Relaxed structures: Pm-3m TlCl(100) on I-42d CuBSe2(101)

4 cells of TlCl(100) on 2 of CuBSe2(101), with [011] along [010]; the film is strained by +2.4% and −1.8% in the plane and +0.0% along its normal. The learned potential PET-MAD placed the film on the substrate, for up to three pairs of terminations. DFT then relaxed up to 6 Å on each side of the interface, with the rest of the substrate held and the rest of the film rigid, and the same atoms of each slab alone.

The interface (16 B, 20 Cl, 16 Cu, 32 Se and 20 Tl atoms), relaxed in r2SCAN+rVV10:
104
Lattice="5.2733 0 0 0 10.9908 0 0 0 50.4" pbc="T T F"
Se 3.919 0.525 6.582
Se 1.282 6.02 6.582
Se 3.727 3.812 7.279
Se 1.09 9.307 7.279
B 2.926 1.992 7.465
B 0.29 7.487 7.465
B 2.629 5.412 7.999
B 5.266 10.907 7.999
Se 1.237 1.632 8.395
Se 3.874 7.128 8.395
Cu 5.215 3.471 9.127
Cu 2.579 8.966 9.127
Se 1.568 5.069 9.754
Se 4.205 10.565 9.754
Cu 2.64 1.29 10.286
Cu 0.004 6.785 10.286
Se 3.953 3.096 11.102
Se 1.316 8.592 11.102
B 2.634 4.658 11.478
B 5.271 10.153 11.478
Se 1.075 0.86 12.046
Se 3.712 6.356 12.046
B 0 2.55 12.624
B 2.637 8.046 12.624
Se 1.318 4.124 12.989
Se 3.955 9.619 12.989
Cu 2.637 0.435 13.781
Cu 0 5.931 13.781
Se 4.198 2.125 14.359
Se 1.562 7.621 14.359
Cu 2.637 3.815 14.938
Cu 0 9.311 14.938
Se 1.318 0.127 15.729
Se 3.955 5.622 15.729
B 0 1.7 16.094
B 2.637 7.196 16.094
Se 1.075 3.39 16.673
Se 3.712 8.886 16.673
B 0 5.08 17.251
B 2.637 10.576 17.251
Se 3.955 1.159 17.616
Se 1.318 6.654 17.616
Cu 2.637 2.965 18.408
Cu 0 8.461 18.408
Se 4.193 4.655 18.986
Se 1.565 10.147 18.989
Cu 0.002 0.833 19.557
Cu 2.612 6.324 19.577
Se 1.299 2.649 20.344
Se 3.938 8.144 20.314
B 5.271 4.225 20.721
B 2.648 9.695 20.725
Se 3.719 0.418 21.277
Se 1.04 5.925 21.295
B 2.58 2.078 21.886
B 5.171 7.614 21.872
Se 3.871 3.719 22.22
Se 1.318 9.152 22.241
Cu 0.266 0.244 22.767
Cu 2.742 5.75 22.875
Cu 0.059 2.75 23.628
Se 4.432 7.13 23.698
Se 1.954 1.6 23.778
Cu 2.429 8.202 24.15
Tl 4.315 10.258 24.934
Tl 1.366 5.101 25.257
Cl 1.509 8.64 26.132
Cl 4.053 5.634 26.871
Cl 1.276 2.911 27.131
Cl 3.933 0.25 27.431
Tl 3.926 8.352 28.741
Tl 3.938 3.047 28.761
Tl 1.316 5.593 28.996
Tl 1.306 0.352 29.066
Cl 1.337 8.434 30.625
Cl 3.985 5.763 30.786
Cl 3.961 0.201 30.946
Cl 1.319 3.05 30.864
Tl 1.333 0.242 32.717
Tl 3.97 2.989 32.717
Tl 1.333 5.737 32.717
Tl 3.97 8.485 32.717
Cl 3.97 0.242 34.616
Cl 1.333 2.989 34.616
Cl 3.97 5.737 34.616
Cl 1.333 8.485 34.616
Tl 1.333 0.242 36.514
Tl 3.97 2.989 36.514
Tl 1.333 5.737 36.514
Tl 3.97 8.485 36.514
Cl 3.97 0.242 38.413
Cl 1.333 2.989 38.413
Cl 3.97 5.737 38.413
Cl 1.333 8.485 38.413
Tl 3.966 2.984 40.083
Tl 3.966 8.479 40.083
Tl 1.327 0.239 40.636
Tl 1.327 5.734 40.636
Cl 1.337 2.997 42.273
Cl 1.337 8.492 42.273
Cl 3.954 0.241 42.369
Cl 3.954 5.736 42.369
Tl 3.973 2.985 43.792
Tl 3.973 8.48 43.792

The strained slab of Pm-3m TlCl(100) alone (20 Cl and 20 Tl atoms), relaxed in r2SCAN+rVV10:
40
Lattice="5.2733 0 0 0 10.9908 0 0 0 32" pbc="T T F"
Tl 1.339 0.219 6.872
Tl 1.335 5.717 6.872
Cl 1.337 2.971 8.259
Cl 1.339 8.467 8.263
Cl 3.975 0.22 8.375
Cl 3.971 5.721 8.375
Tl 3.974 2.968 9.976
Tl 3.975 8.464 9.977
Tl 1.339 0.219 10.536
Tl 1.337 5.718 10.536
Cl 3.976 0.223 12.231
Cl 1.34 2.971 12.188
Cl 3.975 5.72 12.231
Cl 1.34 8.466 12.186
Tl 1.341 0.223 14.123
Tl 3.978 2.971 14.123
Tl 1.341 5.719 14.123
Tl 3.978 8.466 14.123
Cl 3.978 0.223 16.022
Cl 1.341 2.971 16.022
Cl 3.978 5.719 16.022
Cl 1.341 8.466 16.022
Tl 1.341 0.223 17.92
Tl 3.978 2.971 17.92
Tl 1.341 5.719 17.92
Tl 3.978 8.466 17.92
Cl 3.978 0.223 19.819
Cl 1.341 2.971 19.819
Cl 3.978 5.719 19.819
Cl 1.341 8.466 19.819
Tl 3.975 2.965 21.489
Tl 3.975 8.461 21.489
Tl 1.336 0.221 22.042
Tl 1.336 5.716 22.042
Cl 1.345 2.979 23.679
Cl 1.345 8.474 23.679
Cl 3.962 0.222 23.775
Cl 3.962 5.718 23.775
Tl 3.981 2.966 25.198
Tl 3.981 8.462 25.198

The interface (16 B, 20 Cl, 16 Cu, 32 Se and 20 Tl atoms), relaxed in r2SCAN+rVV10:
104
Lattice="5.2733 0 0 0 10.9908 0 0 0 51.2" pbc="T T F"
Se 1.959 2.655 6.632
Se 4.596 8.151 6.632
Cu 0.083 1.523 6.902
Cu 2.72 7.018 6.902
Cu 0.25 3.924 7.684
Cu 2.887 9.419 7.684
Se 3.881 0.511 8.233
Se 1.244 6.006 8.233
B 2.577 2.156 8.532
B 5.213 7.652 8.532
Se 3.709 3.82 9.161
Se 1.072 9.315 9.161
B 0.003 0.025 9.73
B 2.639 5.52 9.73
Se 1.303 1.599 10.097
Se 3.94 7.095 10.097
Cu 5.271 3.41 10.887
Cu 2.634 8.906 10.887
Se 1.562 5.089 11.462
Se 4.199 10.585 11.462
Cu 2.637 1.285 12.036
Cu 0 6.781 12.036
Se 3.955 3.092 12.828
Se 1.318 8.588 12.828
B 2.637 4.666 13.193
B 0 10.161 13.193
Se 1.075 0.86 13.772
Se 3.712 6.356 13.772
B 0 2.55 14.35
B 2.637 8.046 14.35
Se 1.318 4.124 14.715
Se 3.955 9.619 14.715
Cu 2.637 0.435 15.507
Cu 0 5.931 15.507
Se 4.198 2.125 16.085
Se 1.562 7.621 16.085
Cu 2.637 3.815 16.663
Cu 0 9.311 16.663
Se 1.318 0.127 17.455
Se 3.955 5.622 17.455
B 0 1.7 17.82
B 2.637 7.196 17.82
Se 1.075 3.39 18.398
Se 3.712 8.886 18.398
B 5.261 5.084 18.972
B 2.627 10.581 18.967
Se 3.944 1.156 19.342
Se 1.304 6.65 19.344
Cu 2.618 2.951 20.183
Cu 5.252 8.445 20.203
Se 4.19 4.668 20.695
Se 1.557 10.173 20.684
Cu 5.206 0.793 21.317
Cu 2.552 6.27 21.326
Se 3.825 8.112 22.049
Se 1.223 2.622 22.056
B 5.24 4.322 22.447
B 2.611 9.831 22.434
B 0.269 7.765 22.909
B 2.918 2.256 22.968
Se 3.728 0.422 23.147
Se 1.051 5.93 23.151
Se 1.252 9.221 23.835
Se 3.932 3.697 23.888
Tl 2.011 1.473 26.184
Tl 2.505 6.918 26.217
Cl 2.282 9.749 27.542
Cl 4.77 1.447 27.649
Cl 2.259 4.15 27.558
Cl 5.086 6.953 27.674
Tl 4.916 9.7 29.247
Tl 4.908 4.188 29.267
Tl 2.279 1.438 29.79
Tl 2.283 6.95 29.804
Cl 4.891 1.45 31.49
Cl 2.275 4.202 31.452
Cl 4.949 6.945 31.493
Cl 2.28 9.688 31.452
Tl 2.28 1.449 33.366
Tl 4.917 4.197 33.366
Tl 2.28 6.945 33.366
Tl 4.917 9.692 33.366
Cl 4.917 1.449 35.265
Cl 2.28 4.197 35.265
Cl 4.917 6.945 35.265
Cl 2.28 9.692 35.265
Tl 2.28 1.449 37.163
Tl 4.917 4.197 37.163
Tl 2.28 6.945 37.163
Tl 4.917 9.692 37.163
Cl 4.917 1.449 39.062
Cl 2.28 4.197 39.062
Cl 4.917 6.945 39.062
Cl 2.28 9.692 39.062
Tl 4.914 4.191 40.732
Tl 4.914 9.687 40.732
Tl 2.275 1.447 41.285
Tl 2.275 6.942 41.285
Cl 2.284 4.205 42.922
Cl 2.284 9.7 42.922
Cl 4.901 1.448 43.018
Cl 4.901 6.944 43.018
Tl 4.92 4.192 44.441
Tl 4.92 9.688 44.441
